Relaxed structures from a DFT study of the C2/m CuAl(010) / 7.4 Cl atoms per nm² / C2/m CuAl(010) junction

They can include metastable forms and reference structures, such as a clean host or a free molecule. Learned potentials proposed many of the starting structures, and made any amorphous part.

The stack (Al53Cl5Cu53), relaxed in r2SCAN under constraints:
111
Lattice="6.8544 0 0 0.0053 9.8229 0 0 0 37" pbc="T T F"
Cu 3.427 0 6.5
Cu 1.119 1.068 6.5
Al 5.524 1.531 6.5
Cu 3.307 2.533 6.5
Al 0.811 3.708 6.5
Al 3.43 4.911 6.5
Al 6.049 6.115 6.5
Cu 3.552 7.29 6.5
Al 1.336 8.292 6.5
Cu 5.74 8.754 6.5
Al 0 0 8.533
Al 2.619 1.204 8.533
Cu 0.123 2.378 8.533
Al 4.76 3.381 8.533
Cu 2.31 3.843 8.533
Cu 0.003 4.911 8.533
Cu 4.549 5.98 8.533
Al 2.099 6.442 8.533
Cu 6.737 7.444 8.533
Al 4.241 8.619 8.533
Al 5.534 1.514 10.535
Cu 3.57 7.294 10.545
Al 1.308 8.301 10.543
Cu 5.702 8.752 10.549
Cu 1.141 1.095 10.553
Cu 3.306 2.509 10.552
Al 0.836 3.736 10.586
Al 3.46 4.9 10.565
Al 6.043 6.116 10.605
Cu 3.413 9.805 10.651
Al 2.127 6.369 12.443
Al 4.755 3.336 12.497
Al 6.748 0.041 12.571
Cu 0.162 2.409 12.596
Cu 2.331 3.883 12.638
Al 2.582 1.347 12.668
Cu 0.008 4.903 12.694
Cu 4.56 5.887 12.661
Cu 6.745 7.413 12.662
Al 4.425 8.476 12.681
Cu 2.031 8.766 13.006
Cu 3.377 7.274 14.635
Cu 3.453 0.023 14.73
Cu 1.069 0.777 14.683
Al 5.597 1.569 14.682
Cu 3.431 2.646 14.652
Cu 5.574 4.061 14.744
Cu 1.237 5.855 14.704
Al 1.072 3.37 14.804
Cu 5.811 8.941 14.774
Al 5.731 6.481 14.888
Al 3.401 4.956 15.537
Al 1.234 8.242 15.531
Al 2.509 1.51 16.603
Al 4.097 8.582 16.795
Cl 1.972 8.118 17.755
Cl 4.177 0.856 17.999
Cl 3.324 4.59 17.966
Cl 1.009 1.841 18.244
Cl 5.353 7.562 18.232
Al 3.277 5.004 20.209
Al 1.42 1.651 20.707
Al 1.292 6.58 21.212
Al 3.852 7.702 21.235
Cu 3.677 0.48 21.304
Cu 5.899 2.615 21.344
Cu 1.16 4.144 21.31
Al 5.669 5.194 21.296
Al 6.119 0.054 21.395
Cu 1.551 8.988 21.395
Cu 3.33 2.98 21.722
Al 4.77 1.617 23.318
Al 0.566 2.804 23.331
Al 2.694 4.969 23.308
Cu 4.793 6.523 23.339
Al 0.059 8.072 23.325
Al 2.197 0.494 23.354
Cu 4.96 4.009 23.434
Cu 0.247 5.478 23.38
Cu 2.487 7.573 23.384
Cu 4.659 9.021 23.372
Al 6.128 0.085 25.416
Cu 3.678 0.548 25.404
Cu 1.365 1.618 25.406
Cu 5.909 2.668 25.402
Al 3.459 3.149 25.399
Cu 1.22 4.14 25.412
Al 5.614 5.336 25.418
Al 1.374 6.524 25.407
Al 3.976 7.721 25.41
Cu 1.511 8.915 25.397
Al 2.172 0.409 27.451
Al 4.791 1.613 27.451
Al 0.555 2.816 27.451
Cu 4.913 3.991 27.451
Al 2.697 4.994 27.451
Cu 0.247 5.456 27.451
Cu 4.793 6.524 27.451
Cu 2.486 7.593 27.451
Al 0.036 8.055 27.451
Cu 4.674 9.057 27.451
Al 6.121 0.082 29.484
Cu 3.671 0.544 29.484
Cu 1.364 1.613 29.484
Cu 5.91 2.681 29.484
Al 3.46 3.143 29.484
Cu 1.244 4.146 29.484
Al 5.602 5.321 29.484
Al 1.366 6.524 29.484
Al 3.985 7.728 29.484
Cu 1.489 8.903 29.484

The stack (Al54Cl5Cu54), relaxed in r2SCAN under constraints:
113
Lattice="6.8544 0 0 0.0053 9.8229 0 0 0 37" pbc="T T F"
Cu 3.427 0 6.5
Cu 1.119 1.068 6.5
Al 5.524 1.531 6.5
Cu 3.307 2.533 6.5
Al 0.811 3.708 6.5
Al 3.43 4.911 6.5
Al 6.049 6.115 6.5
Cu 3.552 7.29 6.5
Al 1.336 8.292 6.5
Cu 5.74 8.754 6.5
Al 0 0 8.533
Al 2.619 1.204 8.533
Cu 0.123 2.378 8.533
Al 4.76 3.381 8.533
Cu 2.31 3.843 8.533
Cu 0.003 4.911 8.533
Cu 4.549 5.98 8.533
Al 2.099 6.442 8.533
Cu 6.737 7.444 8.533
Al 4.241 8.619 8.533
Al 1.353 8.29 10.391
Cu 3.326 2.537 10.546
Cu 3.448 -0.001 10.619
Cu 1.144 1.096 10.565
Al 5.551 1.493 10.579
Al 0.796 3.691 10.585
Al 3.384 4.96 10.587
Al 6.013 6.105 10.59
Cu 3.608 7.334 10.639
Cu 5.791 8.762 10.554
Al 4.777 3.381 12.452
Al 2.653 1.295 12.622
Cu 2.36 3.82 12.568
Cu 0.01 4.901 12.619
Cu 6.832 7.426 12.573
Cu 2.278 8.611 12.625
Al 0.129 0.019 12.67
Cu 0.182 2.422 12.732
Cu 4.573 5.999 12.684
Al 4.611 8.698 12.684
Al 2.077 6.216 13.058
Al 5.538 1.321 14.581
Cu 3.389 2.526 14.644
Cu 3.43 0.005 14.719
Cu 5.713 3.735 14.682
Cu 3.658 7.377 14.698
Cu 1.199 1.185 14.77
Al 1.23 3.86 14.799
Al 6.236 6.212 14.79
Al 3.683 4.928 14.91
Al 1.28 8.383 14.882
Cu 5.746 8.724 14.857
Cu 1.718 6.126 15.814
Al 2.476 1.628 16.885
Al 3.6 7.831 17.037
Cl 4.06 2.518 18.029
Cl 0.664 2.516 18.09
Cl 2.508 6.187 18.098
Cl 2.329 9.454 18.069
Cl 5.422 8.025 18.361
Al 0.83 2.473 20.381
Al 5.277 8.097 20.847
Cu 2.965 4.021 21.383
Al 0.789 9.764 21.378
Al 3.018 1.573 21.521
Al 5.308 3.193 21.484
Al 0.678 4.844 21.497
Al 2.965 6.509 21.537
Cu 5.224 5.658 21.642
Cu 3.098 8.95 21.619
Cu 5.314 0.688 21.682
Cu 0.599 7.297 21.692
Cu 1.854 3.179 23.605
Cu 6.621 9.111 23.551
Cu 1.972 0.656 23.718
Al 6.622 1.742 23.673
Cu 4.192 2.231 23.68
Cu 6.353 4.217 23.693
Al 3.93 4.79 23.708
Cu 1.653 5.665 23.731
Al 6.055 6.75 23.695
Al 1.97 8.029 23.694
Al 4.279 9.43 23.711
Al 2.699 1.986 25.726
Al 1.028 4.358 25.739
Cu 5.302 8.117 25.695
Cu 5.159 0.813 25.755
Al 5.271 3.192 25.762
Cu 5.415 5.574 25.77
Al 3.186 6.576 25.783
Cu 0.732 7.012 25.771
Cu 2.986 9.164 25.785
Al 0.553 9.635 25.871
Cu 1.984 0.659 27.796
Al 6.622 1.662 27.796
Cu 4.172 2.124 27.796
Cu 1.864 3.193 27.796
Cu 6.411 4.261 27.796
Al 3.961 4.723 27.796
Cu 1.745 5.726 27.796
Al 6.102 6.9 27.796
Al 1.867 8.104 27.796
Al 4.486 9.308 27.796
Cu 5.169 0.814 29.829
Al 2.673 1.989 29.829
Al 5.292 3.193 29.829
Al 1.056 4.396 29.829
Cu 5.414 5.571 29.829
Al 3.198 6.573 29.829
Cu 0.748 7.036 29.829
Cu 5.294 8.104 29.829
Cu 2.987 9.172 29.829
Al 0.536 9.635 29.829

The stack (Al53Cl5Cu53), relaxed in r2SCAN under constraints:
111
Lattice="6.8544 0 0 0.0053 9.8229 0 0 0 37" pbc="T T F"
Cu 3.427 0 6.5
Cu 1.119 1.068 6.5
Al 5.524 1.531 6.5
Cu 3.307 2.533 6.5
Al 0.811 3.708 6.5
Al 3.43 4.911 6.5
Al 6.049 6.115 6.5
Cu 3.552 7.29 6.5
Al 1.336 8.292 6.5
Cu 5.74 8.754 6.5
Al 0 0 8.533
Al 2.619 1.204 8.533
Cu 0.123 2.378 8.533
Al 4.76 3.381 8.533
Cu 2.31 3.843 8.533
Cu 0.003 4.911 8.533
Cu 4.549 5.98 8.533
Al 2.099 6.442 8.533
Cu 6.737 7.444 8.533
Al 4.241 8.619 8.533
Al 5.536 1.511 10.533
Cu 3.318 2.516 10.527
Al 1.302 8.285 10.485
Cu 1.154 1.078 10.56
Al 0.835 3.744 10.568
Al 3.459 4.907 10.562
Al 6.037 6.141 10.62
Cu 3.567 7.302 10.572
Cu 5.712 8.759 10.561
Cu 3.422 9.801 10.654
Al 2.085 6.344 12.435
Cu 0.173 2.413 12.55
Al 4.761 3.343 12.492
Al 6.77 0.045 12.581
Al 2.615 1.396 12.644
Cu 2.318 3.886 12.608
Cu 6.838 4.891 12.667
Cu 4.54 5.867 12.675
Cu 6.776 7.423 12.723
Al 4.482 8.431 12.718
Cu 2.128 8.818 12.802
Cu 1.108 0.865 14.647
Al 5.624 1.638 14.637
Cu 3.432 2.685 14.602
Cu 3.262 7.113 14.557
Cu 3.459 0.045 14.689
Al 1.06 3.343 14.812
Cu 5.564 4.136 14.781
Cu 1.133 5.763 14.754
Cu 5.833 9.035 14.785
Al 5.658 6.549 14.923
Al 1.215 8.249 15.107
Al 3.326 4.886 15.651
Al 4.114 8.395 16.434
Al 2.907 1.429 16.568
Cl 3.064 4.871 18.049
Cl 1.441 1.834 18.247
Cl 4.584 1.9 18.162
Cl 4.057 8.206 18.543
Al 3.096 3.053 19.498
Cl 0.685 6.595 19.987
Cu 6.484 0.686 21.638
Cu 4.097 1.688 21.586
Cu 1.739 2.715 21.587
Cu 3.902 4.194 21.597
Al 1.587 5.208 21.598
Al 4.149 6.595 21.592
Al 6.64 8.04 21.587
Al 2.062 0.181 21.714
Al 6.151 3.171 21.719
Cu 4.331 9.012 21.678
Al 5.416 5.062 23.628
Cu 0.697 6.597 23.619
Al 2.826 8.114 23.604
Al 4.971 0.53 23.654
Al 0.709 1.679 23.687
Al 3.271 2.874 23.664
Cu 0.784 4.079 23.687
Cu 2.975 5.538 23.668
Cu 5.278 7.627 23.691
Cu 0.602 9.104 23.716
Al 2.045 0.144 25.711
Cu 6.435 0.614 25.722
Cu 4.12 1.683 25.696
Cu 1.806 2.754 25.719
Al 6.2 3.213 25.702
Cu 3.971 4.208 25.709
Al 1.501 5.405 25.709
Al 4.115 6.595 25.709
Al 6.745 7.769 25.719
Cu 4.282 8.979 25.69
Al 4.931 0.475 27.749
Al 0.695 1.679 27.749
Al 3.314 2.882 27.749
Cu 0.818 4.057 27.749
Al 5.456 5.059 27.749
Cu 3.006 5.522 27.749
Cu 0.698 6.59 27.749
Cu 5.245 7.659 27.749
Al 2.795 8.121 27.749
Cu 0.578 9.123 27.749
Al 2.026 0.148 29.782
Cu 6.43 0.61 29.782
Cu 4.122 1.679 29.782
Cu 1.815 2.747 29.782
Al 6.219 3.209 29.782
Cu 4.003 4.212 29.782
Al 1.506 5.386 29.782
Al 4.125 6.59 29.782
Al 6.744 7.794 29.782
Cu 4.248 8.969 29.782

The stack (Al54Cl5Cu54), relaxed in r2SCAN under constraints:
113
Lattice="6.8544 0 0 0.0053 9.8229 0 0 0 37" pbc="T T F"
Cu 3.427 0 6.5
Cu 1.119 1.068 6.5
Al 5.524 1.531 6.5
Cu 3.307 2.533 6.5
Al 0.811 3.708 6.5
Al 3.43 4.911 6.5
Al 6.049 6.115 6.5
Cu 3.552 7.29 6.5
Al 1.336 8.292 6.5
Cu 5.74 8.754 6.5
Al 0 0 8.533
Al 2.619 1.204 8.533
Cu 0.123 2.378 8.533
Al 4.76 3.381 8.533
Cu 2.31 3.843 8.533
Cu 0.003 4.911 8.533
Cu 4.549 5.98 8.533
Al 2.099 6.442 8.533
Cu 6.737 7.444 8.533
Al 4.241 8.619 8.533
Cu 1.147 1.107 10.543
Cu 3.564 7.289 10.549
Al 1.314 8.299 10.527
Cu 5.716 8.76 10.532
Al 5.539 1.531 10.551
Cu 3.314 2.513 10.555
Al 0.831 3.75 10.596
Al 3.446 4.898 10.558
Al 6.034 6.108 10.603
Cu 3.42 9.804 10.644
Al 2.083 6.332 12.545
Al 6.765 0.056 12.561
Cu 0.187 2.419 12.597
Al 4.772 3.342 12.603
Cu 2.339 3.858 12.628
Cu 4.516 5.888 12.62
Cu 6.746 7.436 12.607
Al 4.447 8.484 12.641
Al 2.617 1.344 12.652
Cu 6.85 4.906 12.745
Cu 2.052 8.764 12.963
Cu 3.552 0.014 14.638
Cu 1.16 0.765 14.618
Cu 3.347 7.298 14.584
Al 5.682 1.566 14.735
Cu 3.468 2.482 14.675
Al 5.698 6.517 14.737
Cu 5.873 8.955 14.754
Al 1.16 3.229 14.878
Al 3.425 4.891 14.859
Cu 5.732 4.054 14.971
Cu 1.112 5.757 14.983
Al 1.253 8.235 15.482
Al 4.247 8.406 16.684
Al 6.549 5.027 17.083
Cl 2.121 8.49 17.688
Cl 4.929 0.246 18.145
Cl 5.251 6.787 18.075
Cl 1.63 5.209 18.305
Cl 5.663 3.533 18.504
Al 4.282 9.764 20.342
Al 1.611 5.268 20.696
Al 6.13 3.749 20.985
Al 3.958 7.223 21.435
Al 1.827 0.317 21.489
Cu 6.251 1.26 21.613
Cu 3.858 4.691 21.624
Cu 1.583 7.533 21.64
Al 6.287 8.618 21.558
Al 3.962 2.207 21.699
Cu 1.556 2.894 21.655
Cu 6.246 6.175 21.684
Cu 0.748 4.808 23.244
Cu 2.888 6.17 23.641
Cu 2.783 8.68 23.58
Al 4.861 0.385 23.674
Cu 2.606 1.345 23.722
Al 0.135 2.455 23.68
Al 2.837 3.719 23.734
Al 5.226 5.039 23.681
Cu 5.081 7.649 23.691
Cu 0.454 9.726 23.68
Al 0.655 7.199 23.909
Al 1.923 0.007 25.73
Cu 6.186 3.757 25.701
Al 3.559 7.459 25.718
Cu 6.306 1.237 25.755
Al 4.081 2.222 25.765
Cu 1.634 2.642 25.76
Cu 3.893 4.826 25.782
Al 1.431 5.254 25.793
Cu 6.029 6.292 25.775
Al 6.145 8.686 25.767
Al 4.848 0.371 27.791
Cu 2.632 1.374 27.791
Al 0.136 2.548 27.791
Al 2.755 3.752 27.791
Al 5.373 4.956 27.791
Cu 2.877 6.13 27.791
Al 0.661 7.133 27.791
Cu 5.065 7.595 27.791
Cu 2.757 8.663 27.791
Cu 0.449 9.732 27.791
Al 1.944 0.044 29.823
Cu 6.302 1.219 29.823
Al 4.085 2.221 29.823
Cu 1.635 2.684 29.823
Cu 6.182 3.752 29.823
Cu 3.874 4.82 29.823
Al 1.424 5.283 29.823
Cu 6.062 6.285 29.823
Al 3.565 7.46 29.823
Al 6.184 8.663 29.823

The stack (Al52Cl5Cu52), relaxed in r2SCAN under constraints:
109
Lattice="6.8544 0 0 0.0053 9.8229 0 0 0 37" pbc="T T F"
Cu 3.427 0 6.5
Cu 1.119 1.068 6.5
Al 5.524 1.531 6.5
Cu 3.307 2.533 6.5
Al 0.811 3.708 6.5
Al 3.43 4.911 6.5
Al 6.049 6.115 6.5
Cu 3.552 7.29 6.5
Al 1.336 8.292 6.5
Cu 5.74 8.754 6.5
Al 0 0 8.533
Al 2.619 1.204 8.533
Cu 0.123 2.378 8.533
Al 4.76 3.381 8.533
Cu 2.31 3.843 8.533
Cu 0.003 4.911 8.533
Cu 4.549 5.98 8.533
Al 2.099 6.442 8.533
Cu 6.737 7.444 8.533
Al 4.241 8.619 8.533
Cu 3.298 2.519 10.543
Cu 3.43 0 10.598
Cu 1.134 1.077 10.566
Al 5.536 1.512 10.55
Al 0.818 3.733 10.596
Al 3.431 4.915 10.562
Al 6.045 6.102 10.596
Cu 3.573 7.308 10.558
Al 1.33 8.313 10.553
Cu 5.731 8.753 10.57
Al 4.727 3.331 12.476
Al 2.128 6.481 12.471
Al 0.013 0.007 12.619
Al 2.605 1.254 12.619
Cu 0.154 2.405 12.622
Cu 2.31 3.888 12.615
Cu 4.55 5.922 12.623
Cu 6.719 7.428 12.629
Al 4.271 8.585 12.646
Cu 6.854 4.923 12.734
Cu 3.442 0.03 14.646
Cu 3.486 7.277 14.612
Cu 1.153 1.028 14.672
Al 5.561 1.517 14.66
Cu 3.322 2.579 14.685
Cu 5.448 3.999 14.691
Cu 1.344 5.92 14.703
Al 1.303 8.372 14.696
Cu 5.718 8.873 14.656
Al 1.018 3.511 14.826
Al 5.785 6.412 14.86
Al 3.399 4.96 15.629
Al 2.532 1.258 16.789
Cl 2.331 9.255 17.939
Cl 4.418 2.082 17.977
Cl 3.433 5.273 18.008
Cl 1.269 2.68 18.17
Al 3.161 3.424 19.352
Cl 5.915 9.627 19.884
Cu 4.852 3.726 21.415
Cu 2.495 4.725 21.448
Al 0.004 8.189 21.43
Al 2.484 9.637 21.372
Al 5.017 1.233 21.457
Cu 2.709 2.22 21.501
Cu 0.125 5.723 21.465
Al 4.55 6.239 21.543
Cu 2.296 7.231 21.514
Al 0.435 3.248 21.573
Al 3.796 8.128 23.438
Cu 3.638 0.861 23.527
Al 1.198 1.356 23.457
Al 3.348 3.556 23.524
Al 5.904 4.745 23.532
Al 1.641 5.903 23.501
Cu 1.351 8.624 23.532
Cu 5.928 9.65 23.481
Cu 5.823 2.341 23.552
Cu 6.022 7.143 23.555
Al 0.419 3.209 25.549
Cu 2.342 7.266 25.541
Al 5.113 1.014 25.566
Cu 2.647 2.215 25.559
Cu 4.811 3.672 25.571
Cu 2.497 4.742 25.55
Cu 0.183 5.811 25.568
Al 4.576 6.282 25.555
Al 6.738 8.472 25.568
Al 2.507 9.649 25.559
Cu 3.617 0.903 27.6
Al 1.167 1.365 27.6
Cu 5.805 2.367 27.6
Al 3.308 3.542 27.6
Al 5.927 4.746 27.6
Al 1.692 5.949 27.6
Cu 6.05 7.124 27.6
Al 3.833 8.127 27.6
Cu 1.383 8.589 27.6
Cu 5.93 9.657 27.6
Al 5.117 1.038 29.633
Cu 2.62 2.213 29.633
Al 0.404 3.215 29.633
Cu 4.808 3.677 29.633
Cu 2.5 4.746 29.633
Cu 0.193 5.814 29.633
Al 4.597 6.276 29.633
Cu 2.38 7.279 29.633
Al 6.738 8.454 29.633
Al 2.503 9.657 29.633

The stack (Al55Cl5Cu55), relaxed in r2SCAN under constraints:
115
Lattice="6.8544 0 0 0.0053 9.8229 0 0 0 37" pbc="T T F"
Cu 3.427 0 6.5
Cu 1.119 1.068 6.5
Al 5.524 1.531 6.5
Cu 3.307 2.533 6.5
Al 0.811 3.708 6.5
Al 3.43 4.911 6.5
Al 6.049 6.115 6.5
Cu 3.552 7.29 6.5
Al 1.336 8.292 6.5
Cu 5.74 8.754 6.5
Al 0 0 8.533
Al 2.619 1.204 8.533
Cu 0.123 2.378 8.533
Al 4.76 3.381 8.533
Cu 2.31 3.843 8.533
Cu 0.003 4.911 8.533
Cu 4.549 5.98 8.533
Al 2.099 6.442 8.533
Cu 6.737 7.444 8.533
Al 4.241 8.619 8.533
Cu 1.138 1.112 10.54
Al 5.523 1.545 10.544
Cu 3.29 2.513 10.576
Al 0.826 3.763 10.586
Al 3.457 4.89 10.563
Al 6.046 6.089 10.592
Cu 3.56 7.288 10.553
Al 1.326 8.318 10.561
Cu 5.704 8.728 10.552
Cu 3.439 9.817 10.594
Al 2.069 6.351 12.424
Al 6.779 0.051 12.488
Al 2.632 1.224 12.628
Cu 0.126 2.414 12.559
Al 4.738 3.374 12.595
Cu 2.294 3.834 12.627
Cu 4.496 5.931 12.605
Cu 6.671 7.404 12.588
Al 4.359 8.575 12.686
Cu 6.817 4.905 12.804
Cu 1.909 8.693 13.255
Cu 1.095 0.849 14.589
Cu 3.371 2.579 14.624
Al 5.567 1.466 14.652
Al 0.967 3.282 14.743
Cu 1.079 6.642 14.7
Cu 3.391 7.37 14.683
Cu 6.256 8.829 14.679
Cu 3.517 0.08 14.832
Al 5.55 6.383 14.813
Al 3.119 4.987 14.865
Cu 5.455 3.942 15.076
Al 1.62 8.654 15.975
Al 0.367 5.113 16.418
Al 4.656 8.506 16.433
Al 2.304 1.575 16.568
Cl 0.453 1.688 18.171
Cl 1.655 8.452 18.323
Cl 3.559 1.553 18.432
Cl 0.674 5.146 18.512
Cl 5.066 8.147 18.474
Al 1.731 0.545 19.66
Al 0.547 2.346 21.646
Al 5.115 0.626 21.69
Al 2.842 3.921 21.744
Al 5.107 5.526 21.697
Al 0.536 7.19 21.727
Cu 2.818 1.449 21.781
Cu 0.562 4.767 21.763
Cu 2.822 6.357 21.82
Cu 0.552 9.654 21.778
Cu 5.075 7.945 21.942
Al 2.856 8.801 21.926
Cu 5.141 3.104 21.993
Cu 6.385 1.578 23.819
Al 4.038 2.012 23.948
Cu 1.672 5.515 23.949
Al 1.763 0.558 23.964
Cu 1.745 3.001 23.99
Al 6.404 4.061 24.043
Cu 3.986 4.571 23.961
Cu 6.214 6.534 23.971
Cu 1.531 8.005 24.017
Al 5.995 9.012 23.952
Al 3.791 7.091 24.066
Cu 5.114 0.624 25.945
Cu 2.804 1.657 26.048
Cu 4.97 3.138 26.036
Al 2.509 4.309 26.005
Al 5.096 5.525 26.042
Al 0.847 6.712 26.025
Cu 0.552 9.367 26.031
Al 0.366 2.153 26.13
Cu 5.225 7.916 26.055
Al 3.004 8.914 26.057
Al 1.675 0.614 28.065
Al 4.294 1.817 28.065
Cu 1.798 2.992 28.065
Al 6.436 3.994 28.065
Cu 3.986 4.457 28.065
Cu 1.678 5.525 28.065
Cu 6.225 6.593 28.065
Al 3.775 7.056 28.065
Cu 1.558 8.058 28.065
Al 5.916 9.233 28.065
Cu 5.103 0.614 30.098
Cu 2.795 1.682 30.098
Al 0.345 2.144 30.098
Cu 4.983 3.147 30.098
Al 2.486 4.321 30.098
Al 5.105 5.525 30.098
Al 0.87 6.729 30.098
Cu 5.228 7.903 30.098
Al 3.011 8.906 30.098
Cu 0.561 9.368 30.098

One of the parted halves (Al27ClCu26), relaxed in r2SCAN with the first 20 atoms held:
54
Lattice="6.8544 0 0 0.0053 9.8229 0 0 0 37" pbc="T T F"
Al 2.04 0.263 27.757
Al 4.659 1.467 27.757
Cu 2.162 2.641 27.757
Al 6.8 3.644 27.757
Cu 4.35 4.106 27.757
Cu 2.043 5.175 27.757
Cu 6.589 6.243 27.757
Al 4.139 6.705 27.757
Cu 1.923 7.708 27.757
Al 6.281 8.882 27.757
Cu 5.467 0.263 29.789
Cu 3.159 1.331 29.789
Al 0.709 1.794 29.789
Cu 5.347 2.796 29.789
Al 2.851 3.971 29.789
Al 5.47 5.175 29.789
Al 1.234 6.378 29.789
Cu 5.592 7.553 29.789
Al 3.376 8.555 29.789
Cu 0.926 9.018 29.789
Cl 1.045 4.539 18.014
Al 1.102 4.578 20.126
Al 5.445 0.282 21.32
Al 0.909 2.04 21.276
Cu 3.19 6.025 21.332
Al 5.541 5.166 21.413
Al 3.154 3.597 21.495
Al 0.892 6.841 21.481
Al 3.169 8.491 21.511
Cu 3.16 1.128 21.591
Cu 5.409 7.611 21.622
Cu 0.888 9.343 21.622
Cu 5.438 2.722 21.681
Cu 6.767 1.277 23.454
Al 6.797 3.737 23.65
Cu 4.371 4.226 23.638
Cu 2.042 5.172 23.562
Al 2.121 0.198 23.698
Al 4.42 1.616 23.679
Cu 2.125 2.648 23.674
Cu 6.547 6.198 23.654
Al 4.123 6.766 23.685
Cu 1.862 7.652 23.715
Al 6.31 8.714 23.654
Cu 5.476 0.276 25.655
Cu 5.338 2.798 25.716
Al 2.876 3.968 25.684
Al 5.452 5.177 25.724
Al 1.212 6.336 25.707
Cu 5.595 7.561 25.727
Al 3.367 8.555 25.746
Cu 0.911 8.992 25.744
Cu 3.159 1.323 25.75
Al 0.722 1.796 25.809

One of the parted halves (Al27Cl3Cu28), relaxed in r2SCAN with the first 20 atoms held:
58
Lattice="6.8544 0 0 0.0053 9.8229 0 0 0 37" pbc="T T F"
Cu 3.427 0 6.5
Cu 1.119 1.068 6.5
Al 5.524 1.531 6.5
Cu 3.307 2.533 6.5
Al 0.811 3.708 6.5
Al 3.43 4.911 6.5
Al 6.049 6.115 6.5
Cu 3.552 7.29 6.5
Al 1.336 8.292 6.5
Cu 5.74 8.754 6.5
Al 0 0 8.533
Al 2.619 1.204 8.533
Cu 0.123 2.378 8.533
Al 4.76 3.381 8.533
Cu 2.31 3.843 8.533
Cu 0.003 4.911 8.533
Cu 4.549 5.98 8.533
Al 2.099 6.442 8.533
Cu 6.737 7.444 8.533
Al 4.241 8.619 8.533
Al 5.533 1.518 10.544
Cu 3.316 2.522 10.543
Al 1.305 8.286 10.483
Cu 5.718 8.764 10.54
Cu 1.141 1.085 10.558
Al 0.842 3.73 10.584
Al 3.452 4.907 10.563
Al 6.035 6.134 10.606
Cu 3.562 7.295 10.562
Cu 3.416 9.806 10.648
Al 2.117 6.366 12.519
Al 6.751 0.05 12.59
Al 2.616 1.386 12.638
Cu 0.174 2.419 12.599
Al 4.757 3.336 12.551
Cu 2.338 3.882 12.64
Cu 4.546 5.882 12.647
Cu 0.005 4.91 12.666
Cu 6.767 7.433 12.674
Al 4.459 8.465 12.65
Cu 2.098 8.825 12.803
Cu 3.338 7.327 14.636
Cu 3.45 0.015 14.688
Cu 1.124 0.826 14.654
Al 5.643 1.573 14.718
Cu 3.451 2.53 14.708
Al 1.113 3.33 14.845
Cu 5.68 4.055 14.806
Cu 1.142 5.777 14.806
Cu 5.752 8.957 14.755
Al 3.415 4.923 14.917
Al 5.704 6.493 14.852
Al 1.167 8.238 15.125
Al 2.425 1.452 16.67
Al 4.344 8.359 16.676
Cl 3.74 0.238 18.103
Cl 1.295 2.452 18.168
Cl 4.838 6.949 18.189

One of the parted halves (Al27Cl2Cu26), relaxed in r2SCAN with the first 20 atoms held:
55
Lattice="6.8544 0 0 0.0053 9.8229 0 0 0 37" pbc="T T F"
Al 2.04 0.263 27.757
Al 4.659 1.467 27.757
Cu 2.162 2.641 27.757
Al 6.8 3.644 27.757
Cu 4.35 4.106 27.757
Cu 2.043 5.175 27.757
Cu 6.589 6.243 27.757
Al 4.139 6.705 27.757
Cu 1.923 7.708 27.757
Al 6.281 8.882 27.757
Cu 5.467 0.263 29.789
Cu 3.159 1.331 29.789
Al 0.709 1.794 29.789
Cu 5.347 2.796 29.789
Al 2.851 3.971 29.789
Al 5.47 5.175 29.789
Al 1.234 6.378 29.789
Cu 5.592 7.553 29.789
Al 3.376 8.555 29.789
Cu 0.926 9.018 29.789
Cl 0.968 4.439 18.05
Cl 5.425 0.196 18.515
Al 1.031 4.489 20.149
Al 5.427 0.259 20.637
Al 0.937 1.964 21.343
Cu 3.176 6.025 21.327
Al 5.512 5.149 21.431
Al 3.165 3.582 21.483
Al 0.87 6.812 21.467
Al 3.14 8.505 21.519
Cu 3.254 1.127 21.579
Cu 5.403 7.632 21.601
Cu 5.451 2.647 21.672
Cu 0.75 9.292 21.66
Cu 6.783 1.282 23.526
Al 6.798 3.731 23.623
Cu 4.366 4.203 23.642
Cu 2.039 5.17 23.563
Al 6.231 8.732 23.646
Al 2.122 0.196 23.653
Al 4.437 1.574 23.671
Cu 2.143 2.645 23.683
Cu 6.537 6.199 23.659
Al 4.11 6.763 23.664
Cu 1.837 7.653 23.7
Cu 5.47 0.272 25.652
Cu 3.153 1.323 25.747
Cu 5.335 2.793 25.714
Al 2.878 3.971 25.686
Al 5.45 5.173 25.721
Al 1.208 6.34 25.702
Cu 5.593 7.556 25.729
Al 3.362 8.556 25.737
Cu 0.908 8.994 25.731
Al 0.723 1.796 25.839

One of the parted halves (Al26Cl2Cu28), relaxed in r2SCAN with the first 20 atoms held:
56
Lattice="6.8544 0 0 0.0053 9.8229 0 0 0 37" pbc="T T F"
Cu 3.427 0 6.5
Cu 1.119 1.068 6.5
Al 5.524 1.531 6.5
Cu 3.307 2.533 6.5
Al 0.811 3.708 6.5
Al 3.43 4.911 6.5
Al 6.049 6.115 6.5
Cu 3.552 7.29 6.5
Al 1.336 8.292 6.5
Cu 5.74 8.754 6.5
Al 0 0 8.533
Al 2.619 1.204 8.533
Cu 0.123 2.378 8.533
Al 4.76 3.381 8.533
Cu 2.31 3.843 8.533
Cu 0.003 4.911 8.533
Cu 4.549 5.98 8.533
Al 2.099 6.442 8.533
Cu 6.737 7.444 8.533
Al 4.241 8.619 8.533
Al 5.538 1.529 10.549
Cu 3.32 2.523 10.54
Al 1.311 8.286 10.457
Cu 1.132 1.084 10.568
Al 0.848 3.707 10.604
Al 3.453 4.903 10.574
Al 6.029 6.139 10.583
Cu 3.57 7.298 10.568
Cu 5.723 8.779 10.551
Cu 3.417 9.811 10.645
Al 2.142 6.364 12.535
Al 6.76 0.07 12.617
Al 2.595 1.395 12.623
Al 4.731 3.318 12.572
Cu 0.007 4.946 12.595
Cu 4.57 5.868 12.644
Cu 6.797 7.44 12.632
Cu 0.176 2.457 12.704
Cu 2.301 3.888 12.707
Al 4.49 8.44 12.683
Cu 2.12 8.829 12.745
Cu 3.485 0.005 14.603
Cu 3.384 7.307 14.607
Cu 1.137 0.849 14.673
Cu 3.381 2.496 14.693
Cu 5.809 4.066 14.707
Al 5.618 1.578 14.753
Cu 1.154 5.694 14.759
Cu 5.77 8.967 14.753
Al 3.468 4.901 14.886
Al 5.716 6.524 14.873
Al 1.191 8.21 15.027
Al 1.133 3.308 15.417
Al 2.576 1.212 16.675
Cl 1.328 2.791 17.752
Cl 3.447 0.13 18.253
